Crystal record: Ni2PbGa2 (P63/mmc)

Ni2PbGa2 was built from Pt2SnSi2 (P63/mmc; itself a constructed crystal) by replacing Sn by Pb, then replacing Si by Ga, then replacing Pt by Ni.

Method
r2SCAN: meta-GGA DFT, gave the structure
HSE06: hybrid DFT, relaxed for itself
PBEsol: plane-wave DFT, relaxed for itself

Computing times, on virtual CPUs of a shared AMD EPYC server
Method | k-points | One run
r2SCAN | 9×9×3 | 50 s on 1 CPU
PBEsol | 9×9×3 | 29 s on 1 CPU
r2SCAN+rVV10 | 9×9×3 | 33 s on 1 CPU
HSE06 | 9×9×3 | 36 s on 8 CPUs
PBEsol+DMFT (w2dynamics) | 10×10×4 | not given
One run is the wall time to compute the 10-atom cell from scratch, at fixed geometry with those k-points, plus any analysis of its bands, orbitals and charges, which differs between methods. DMFT's k-points and times are for primitive cells, which can have fewer atoms, and one run covers its bands and all the iterations of its loop.

The properties listed below are for a state with no moment on Ni. HSE06 tends to make a metal's bands too wide and its moments too large, so a GGA is often nearer to measurement. The density of states is a broadened average over interpolated bands, and can be 20% or more from the value at the Fermi level itself.

Properties
Formation energy (eV/atom): r2SCAN gives −0.116, HSE06 gives −0.157, PBEsol gives −0.134
Volume per atom (Å³): r2SCAN gives 16.53, HSE06 gives 16.54, PBEsol gives 16.32
Bulk modulus (GPa): r2SCAN gives 107, HSE06 gives 105, PBEsol gives 109
Density of states at E_F (states/eV per atom): r2SCAN gives 0.39, HSE06 gives 0.31, PBEsol gives 0.41
Shear modulus (GPa): r2SCAN gives 41, PBEsol gives 40

It has no band gap in r2SCAN, and the states at the Fermi level are mainly Ni d, Ga p and Pb p. It has none in HSE06 either. With 12×12×4 k-points in place of 9×9×3, r2SCAN gives a shear modulus of 36 GPa. Dynamical mean-field theory (PBEsol+DMFT in w2dynamics; U = 8.5 eV and J = 0.93 eV on Ni d) describes the paramagnet at 600 K. Such results depend on U and J. The paramagnet is a Fermi liquid. It has a mass enhancement of 1.2 and no large unscreened d moment.

Stability
At 0 K, PBEsol finds no imaginary vibration at the zone centre.

Structure
The crystal is hexagonal (P63/mmc). Its primitive cell in extended XYZ format, in Å:
10
Lattice="3.908 0 0 -1.954 3.3844 0 0 0 12.4951" pbc="T T T"
Ga 0 2.256 6.966
Ga 1.954 1.128 5.529
Ga 1.954 1.128 0.718
Ga 0 2.256 11.777
Pb 0 0 3.124
Pb 0 0 9.371
Ni 0 2.256 1.723
Ni 1.954 1.128 10.772
Ni 1.954 1.128 7.971
Ni 0 2.256 4.524